Relaxed structures from a DFT study of an O vacancy near the interface of SiO2 on the polar faces of 4H-SiC

They can include metastable forms and reference structures, such as a clean host or a free molecule. Learned potentials proposed many of the starting structures, and made any amorphous part.

A periodic cell (C182H16O125Si240, charge -1, net moment 1 μB), relaxed in HSE06:
563
Lattice="10.6704 11.089 0 -11.524 11.089 0 -0.8096 0.6209 25.9901" pbc="T T T"
C 4.056 4.64 0.526
C 3.629 15.724 0.516
C -7.931 7.628 0.639
C 1.003 5.355 0.746
C -4.939 6.863 0.717
C 6.151 6.864 0.724
C 3.168 7.629 0.653
C -2.824 9.033 0.716
C 8.269 9.033 0.72
C -3.563 12.138 0.749
C -6.591 12.725 0.66
C 4.507 12.721 0.663
C 0.541 16.392 0.738
C 1.882 2.395 0.754
C -1.102 3.053 0.771
C -1.902 6.057 0.811
C 0.183 8.295 0.822
C -5.794 9.819 0.794
C 5.302 9.815 0.804
C -8.785 10.569 0.77
C 2.316 10.564 0.779
C -0.676 11.206 0.785
C 10.42 11.208 0.778
C 7.524 12.122 0.762
C 1.458 13.473 0.778
C -1.512 14.145 0.808
C -4.495 14.984 0.798
C 6.599 14.977 0.797
C -2.342 17.16 0.821
C -0.246 19.383 0.818
Si 2.697 5.85 1.175
Si -7.907 13.997 1.239
Si 3.2 13.986 1.245
Si 2.324 16.944 1.182
Si 0.61 3.667 1.293
Si -6.218 8.086 1.341
Si -4.063 10.326 1.283
Si 7.028 10.326 1.296
Si -5.801 16.221 1.312
Si 5.31 16.218 1.305
Si -2.358 4.322 1.398
Si -0.18 6.549 1.411
Si -3.225 7.311 1.351
Si 4.865 8.084 1.353
Si 1.89 8.815 1.358
Si -1.111 9.494 1.39
Si -7.066 11.048 1.37
Si 4.031 11.042 1.377
Si -10.071 11.773 1.384
Si 1.031 11.751 1.396
Si -4.932 13.268 1.364
Si 6.168 13.264 1.371
Si 0.179 14.671 1.4
Si -2.791 15.412 1.405
Si -0.655 17.678 1.448
Si -3.676 18.413 1.363
Si 1.466 19.916 1.352
Si -1.545 20.598 1.387
Si -1.893 12.455 1.513
Si 9.204 12.469 1.5
C 2.323 16.935 3.133
C 0.615 3.617 3.231
C 2.777 5.855 3.155
C -3.221 7.321 3.238
C -6.221 8.075 3.225
C 4.88 8.076 3.236
C 1.905 8.808 3.246
C -4.064 10.315 3.201
C 7.033 10.313 3.21
C -7.064 11.04 3.249
C -4.932 13.244 3.249
C -7.906 13.991 3.167
C 3.193 13.989 3.173
C -5.794 16.204 3.212
C 5.299 16.203 3.205
C -3.648 18.411 3.246
C 1.477 19.899 3.24
C -2.364 4.356 3.274
C -0.229 6.585 3.296
C -1.1 9.526 3.272
C 4.034 11.038 3.256
C -10.057 11.765 3.264
C 1.04 11.759 3.275
C -1.924 12.48 3.347
C 9.174 12.483 3.338
C 6.164 13.242 3.255
C 0.192 14.701 3.276
C -2.788 15.449 3.276
C -0.649 17.664 3.3
C -1.525 20.615 3.268
Si 2.331 4.14 3.807
Si 4.448 6.344 3.841
Si 1.495 7.065 3.849
Si -4.503 8.571 3.836
Si 6.59 8.575 3.846
Si -6.22 14.482 3.847
Si 1.915 15.217 3.827
Si 4.022 17.433 3.827
Si 0.211 1.919 3.905
Si -0.644 4.852 3.877
Si -3.656 5.596 3.854
Si -1.511 7.801 3.889
Si -7.491 9.312 3.868
Si 3.604 9.306 3.874
Si 0.617 10.024 3.886
Si -2.372 10.751 3.905
Si 8.726 10.759 3.902
Si -5.355 11.521 3.865
Si 5.742 11.52 3.871
Si -8.343 12.277 3.856
Si 2.757 12.269 3.864
Si -0.217 12.986 3.929
Si -3.228 13.725 3.897
Si 7.873 13.727 3.894
Si 4.882 14.479 3.85
Si -1.08 15.936 3.899
Si -4.088 16.686 3.862
Si 1.07 18.166 3.855
Si -1.944 18.899 3.893
Si 0.19 21.125 3.88
C 2.341 4.128 5.731
C -3.657 5.599 5.749
C 4.46 6.348 5.746
C -4.509 8.568 5.737
C 6.591 8.569 5.745
C -6.213 14.473 5.749
C 1.917 15.217 5.738
C 4.025 17.435 5.731
C 0.201 1.903 5.79
C -0.654 4.852 5.767
C 1.494 7.077 5.753
C -1.516 7.812 5.777
C -7.491 9.307 5.762
C 3.607 9.306 5.769
C 0.62 10.032 5.782
C -2.375 10.758 5.785
C 8.724 10.758 5.784
C -5.356 11.508 5.758
C 5.742 11.508 5.762
C -8.341 12.265 5.76
C 2.756 12.264 5.767
C -0.227 12.989 5.803
C -3.229 13.724 5.777
C 7.869 13.723 5.776
C 4.884 14.473 5.75
C -1.081 15.941 5.777
C -4.081 16.688 5.754
C 1.067 18.166 5.75
C -1.939 18.9 5.776
C 0.194 21.123 5.776
Si 0.64 3.634 6.373
Si -2.366 4.364 6.367
Si 2.763 5.846 6.377
Si -0.216 6.58 6.364
Si -3.232 7.33 6.36
Si -6.213 8.07 6.369
Si 4.886 8.069 6.376
Si -9.19 8.803 6.387
Si 1.907 8.797 6.39
Si -1.088 9.532 6.399
Si -4.084 10.279 6.395
Si 7.016 10.281 6.397
Si -7.062 11.03 6.388
Si 4.036 11.027 6.393
Si -10.044 11.765 6.397
Si 1.054 11.758 6.405
Si -1.947 12.486 6.387
Si 9.155 12.489 6.381
Si -4.941 13.23 6.377
Si 6.159 13.229 6.378
Si -7.915 13.987 6.382
Si 3.186 13.984 6.389
Si 0.214 14.72 6.382
Si -2.797 15.452 6.375
Si -5.794 16.203 6.364
Si 5.304 16.203 6.359
Si 2.336 16.936 6.382
Si -0.642 17.671 6.371
Si -3.66 18.419 6.364
Si -1.513 20.625 6.398
C -2.366 4.36 8.249
C -0.212 6.584 8.245
C -3.237 7.335 8.238
C -5.796 16.203 8.248
C 5.299 16.204 8.244
C -0.638 17.674 8.247
C -3.661 18.425 8.24
C 0.645 3.631 8.255
C 2.76 5.844 8.28
C -6.211 8.067 8.265
C 4.888 8.069 8.271
C -9.19 8.8 8.279
C 1.907 8.8 8.282
C -1.086 9.538 8.285
C -4.084 10.282 8.288
C 7.015 10.283 8.29
C -7.063 11.024 8.286
C 4.035 11.024 8.291
C -10.045 11.763 8.29
C 1.053 11.762 8.296
C -1.947 12.482 8.259
C 9.151 12.483 8.256
C -4.943 13.217 8.261
C 6.154 13.218 8.261
C -7.911 13.977 8.284
C 3.187 13.977 8.288
C 0.219 14.719 8.26
C -2.792 15.448 8.253
C 2.333 16.933 8.281
C -1.512 20.628 8.283
Si -1.055 3.109 8.844
Si -1.933 6.118 8.82
Si -1.483 14.196 8.848
Si -4.532 14.948 8.835
Si 6.566 14.95 8.832
Si -2.36 17.207 8.823
Si 1.053 5.349 8.906
Si -4.933 6.834 8.886
Si -7.908 7.569 8.913
Si 3.189 7.567 8.914
Si 0.198 8.302 8.898
Si -2.801 9.048 8.9
Si -5.789 9.787 8.919
Si 5.309 9.787 8.923
Si -8.766 10.527 8.911
Si 2.332 10.524 8.916
Si -11.76 11.27 8.904
Si -0.664 11.268 8.907
Si -3.65 12.009 8.914
Si 7.449 12.011 8.913
Si -6.642 12.744 8.937
Si 4.457 12.743 8.94
Si -9.614 13.494 8.919
Si 1.484 13.492 8.924
Si -7.491 15.7 8.915
Si 3.608 15.7 8.916
Si 0.627 16.437 8.909
Si -5.36 17.923 8.888
Si -0.228 19.393 8.899
Si -3.227 20.138 8.902
C -1.043 3.094 10.705
C -1.934 6.122 10.669
C -1.47 14.182 10.708
C -4.54 14.937 10.685
C 6.556 14.938 10.683
C -2.361 17.211 10.671
C 1.052 5.343 10.817
C -4.932 6.831 10.782
C -7.904 7.569 10.819
C 3.194 7.568 10.821
C 0.194 8.296 10.789
C -2.802 9.046 10.795
C -5.788 9.785 10.824
C 5.31 9.786 10.827
C -8.769 10.526 10.801
C 2.328 10.525 10.804
C -11.765 11.276 10.796
C -0.668 11.275 10.799
C -3.645 12.012 10.824
C 7.452 12.014 10.824
C -9.615 13.5 10.827
C 1.482 13.499 10.83
C -7.485 15.699 10.822
C 3.612 15.699 10.822
C 0.626 16.432 10.818
C -5.357 17.92 10.784
C -0.232 19.385 10.789
C -3.228 20.136 10.796
C -6.644 12.74 10.866
C 4.453 12.741 10.869
Si -2.364 4.355 11.086
Si -2.791 15.444 11.088
Si -1.509 1.427 11.449
Si -5.325 5.094 11.384
Si 2.764 5.844 11.449
Si -0.257 6.561 11.391
Si -3.215 7.299 11.382
Si -9.2 8.801 11.414
Si 1.897 8.799 11.415
Si -1.084 9.543 11.391
Si -4.077 10.281 11.436
Si 7.02 10.282 11.437
Si -10.052 11.766 11.403
Si 1.045 11.765 11.406
Si -4.919 13.254 11.447
Si 6.179 13.255 11.447
Si -5.753 16.182 11.384
Si 2.338 16.933 11.45
Si -0.684 17.651 11.392
Si -3.641 18.389 11.383
Si -1.51 20.633 11.39
Si 0.604 3.623 11.451
Si -6.196 8.061 11.459
Si 4.901 8.061 11.461
Si -7.076 10.999 11.476
Si 4.021 10.999 11.479
Si -1.937 12.515 11.451
Si -7.923 13.992 11.496
Si 3.174 13.991 11.499
Si 0.177 14.711 11.454
C -2.358 4.337 12.809
C -2.784 15.426 12.811
C -5.28 5.081 13.264
C -0.286 6.53 13.292
C -3.197 7.267 13.277
C -9.219 8.796 13.288
C 1.878 8.795 13.29
C -1.082 9.556 13.26
C -4.078 10.279 13.325
C 7.02 10.28 13.325
C -10.048 11.767 13.26
C 1.048 11.766 13.263
C -5.706 16.17 13.264
C -0.712 17.619 13.292
C -3.623 18.357 13.278
C -1.508 20.647 13.259
C -1.515 1.452 13.426
C 0.563 3.626 13.405
C 2.784 5.858 13.354
C -6.179 8.055 13.401
C 4.919 8.055 13.403
C -7.078 10.98 13.4
C 4.018 10.98 13.402
C -1.942 12.54 13.428
C -4.903 13.266 13.379
C 6.194 13.267 13.379
C 0.136 14.714 13.408
C 2.357 16.947 13.354
C -7.942 14.011 13.459
C 3.154 14.01 13.462
Si -0.904 4.792 13.837
Si -3.459 5.435 13.784
Si -1.502 7.812 13.838
Si -1.331 15.881 13.839
Si -3.886 16.525 13.785
Si -1.928 18.902 13.838
Si -2.742 2.881 13.868
Si -6.542 6.297 13.916
Si 4.555 6.297 13.916
Si 1.42 7.07 13.889
Si -10.48 10.046 13.877
Si 0.616 10.044 13.879
Si -2.369 10.772 13.925
Si 8.729 10.774 13.924
Si -3.169 13.969 13.869
Si 0.994 18.16 13.888
Si 0.224 1.873 13.987
Si 2.245 4.196 14.037
Si -4.433 8.525 13.954
Si 6.664 8.525 13.954
Si -7.543 9.214 14.029
Si 3.554 9.214 14.03
Si -5.355 11.518 13.961
Si 5.742 11.519 13.962
Si -8.364 12.236 13.957
Si 2.732 12.235 13.962
Si -0.203 12.96 13.991
Si -6.176 14.503 13.954
Si 4.921 14.504 13.956
Si 1.818 15.285 14.038
C -2.378 4.406 15.126
C -2.805 15.495 15.127
H 1.259 7.14 15.336
H 0.834 18.232 15.336
O -6.306 6.161 15.544
O 4.795 6.16 15.544
O -1.559 7.939 15.469
O -10.429 10.213 15.522
O 0.666 10.208 15.523
O -1.983 19.03 15.468
O 0.425 1.656 15.648
O -4.106 8.557 15.584
O 6.994 8.558 15.585
O -7.774 8.937 15.647
O 3.324 8.938 15.648
O -2.363 10.506 15.556
O 8.736 10.509 15.555
O -5.46 11.532 15.578
O 5.633 11.532 15.578
O -8.575 12.115 15.587
O 2.519 12.111 15.592
O -6.01 14.717 15.585
O 5.084 14.719 15.586
O 1.99 4.483 15.653
O -0.003 12.741 15.651
O 1.559 15.575 15.653
Si -2.611 8.996 16.12
Si -3.035 20.087 16.118
H -2.395 4.446 16.211
Si -9.998 11.631 16.213
Si 1.095 11.624 16.218
H -2.823 15.535 16.212
Si -6.339 16.002 16.511
Si 4.754 16.003 16.513
H -0.709 1.764 17.084
Si 2.399 5.133 17.089
O 2.444 6.747 17.079
Si -8.028 8.245 17.107
Si 3.073 8.244 17.107
Si -5.312 11.834 17.142
Si 5.787 11.835 17.142
H -1.134 12.85 17.078
Si 1.967 16.224 17.089
O 2.008 17.838 17.083
O -4.079 12.855 17.33
O 7.014 12.863 17.321
O -7.645 15.658 17.395
O 3.446 15.66 17.395
O -4.835 5.276 17.648
O -5.257 16.365 17.647
O -2.349 8.933 17.687
O -6.645 12.548 17.736
O 4.452 12.542 17.742
O -2.771 20.023 17.685
O -6.575 8.185 17.794
O 4.53 8.187 17.791
O -9.878 11.489 17.813
O 1.208 11.475 17.819
O -1.091 1.54 17.941
O -5.043 10.401 17.858
O 6.065 10.402 17.855
O -1.51 12.63 17.939
O -9.026 9.095 18.057
O 2.074 9.088 18.06
O 1.51 4.593 18.324
O 1.076 15.679 18.323
Si -2.92 13.232 18.389
Si 8.171 13.239 18.385
O -2.393 3.771 18.511
O -2.818 14.854 18.515
Si -5.529 9.065 18.638
Si 5.574 9.068 18.635
O -2.157 6.471 18.712
O -2.585 17.554 18.698
Si -2.715 7.979 18.934
Si -9.624 10.318 18.933
Si 1.469 10.305 18.941
Si -3.136 19.063 18.927
O -4.326 8.067 19.034
O -4.746 19.159 19.037
Si -6.978 13.304 19.134
Si 4.116 13.3 19.138
Si -5.228 5.032 19.243
Si -5.654 16.122 19.241
O -8.536 13.699 19.269
O 2.556 13.693 19.265
O -6.043 14.568 19.402
O 5.046 14.569 19.402
Si -2.41 5.064 19.49
Si -2.837 16.152 19.484
Si 1.882 3.714 19.65
Si 1.453 14.799 19.646
H -6.279 5.929 19.714
O 0.072 9.994 19.678
H -6.704 17.018 19.713
O -0.36 21.106 19.655
O -3.341 12.526 19.781
O 7.736 12.531 19.773
O -6.239 9.553 19.989
O 4.863 9.558 19.983
O -3.888 5.222 20.128
O -4.313 16.314 20.127
O 0.525 3.004 20.167
O -8.587 10.657 20.151
O 2.51 10.653 20.152
O 0.097 14.096 20.179
O -2.061 8.589 20.261
O -6.567 12.249 20.275
O 4.522 12.251 20.284
O -2.464 19.657 20.253
O -1.318 4.835 20.647
O -1.748 15.932 20.647
Si -7.041 10.765 20.668
Si 4.055 10.761 20.669
Si -1.006 9.66 20.839
Si -1.434 20.762 20.814
O 2.43 4.652 20.878
O 2.006 15.741 20.871
Si -0.515 3.578 21.284
O 9.228 10.949 21.301
O -1.842 10.96 21.321
Si -2.843 12.234 21.285
Si 8.238 12.234 21.275
Si -0.943 14.679 21.289
O -1.548 2.431 21.714
O -1.978 13.536 21.73
O 1.034 6.67 21.785
O 0.628 17.775 21.764
O -0.261 8.968 22.095
O -0.661 20.091 22.068
Si 1.645 5.224 22.189
O -6.579 10.685 22.217
O 4.517 10.671 22.216
O -4.172 12.016 22.204
O 6.914 12.013 22.198
Si 1.23 16.325 22.177
O 0.42 4.172 22.479
O -0.012 15.295 22.482
Si 0.174 7.591 22.811
Si -0.225 18.715 22.769
Si -5.471 11.526 23.07
Si 5.619 11.522 23.067
O -1.545 17.875 23.227
O -1.114 6.75 23.305
O 2.515 5.463 23.531
O 2.107 16.572 23.511
O -6.295 12.659 23.84
O 4.782 12.652 23.828
O 0.731 18.998 24.047
O -2.512 4.417 24.074
O 1.158 7.891 24.065
O -2.692 15.553 24.132
O 3.694 14.787 24.249
O -1.404 2.025 24.327
O -6.035 6.002 24.324
O -7.157 8.202 24.294
O -4.416 8.246 24.31
O 3.931 8.199 24.299
O -8.74 10.118 24.346
O -4.931 10.646 24.297
O 6.162 10.648 24.297
O -11.108 11.283 24.349
O -1.771 13.127 24.343
O -7.389 14.793 24.251
O -6.466 17.091 24.331
O -4.854 19.335 24.316
O 2.36 10.11 24.354
O -2.39 10.389 24.359
O -0.004 11.265 24.356
O -8.885 12.67 24.376
O 2.201 12.669 24.39
O -2.814 21.46 24.366
Si -1.48 5.714 24.538
Si -1.932 16.967 24.5
Si -7.855 16.26 24.638
Si 3.252 16.26 24.622
Si -5.777 7.517 24.843
Si 5.306 7.519 24.85
Si -8.656 8.568 24.782
Si 2.43 8.558 24.799
Si -7.437 13.295 24.767
Si 3.655 13.289 24.768
Si -3.779 9.673 24.854
Si 7.309 9.675 24.857
Si -9.607 11.334 24.919
Si 1.495 11.322 24.929
Si -1.468 11.635 24.916
Si 9.615 11.643 24.908
Si -2.386 3.119 25.041
Si -2.729 14.215 25.077
O -0.525 16.757 25.317
O -2.539 6.691 25.379
O -4.079 13.238 25.363
O 6.966 13.199 25.373
O -2.967 17.856 25.379
H 1.016 3.008 25.647
H -0.643 8.862 25.718
H -6.631 10.45 25.692
H 4.465 10.444 25.701
H 0.566 14.1 25.674
H -5.278 15.595 25.694
H 5.827 15.586 25.693
H -1.078 19.959 25.714
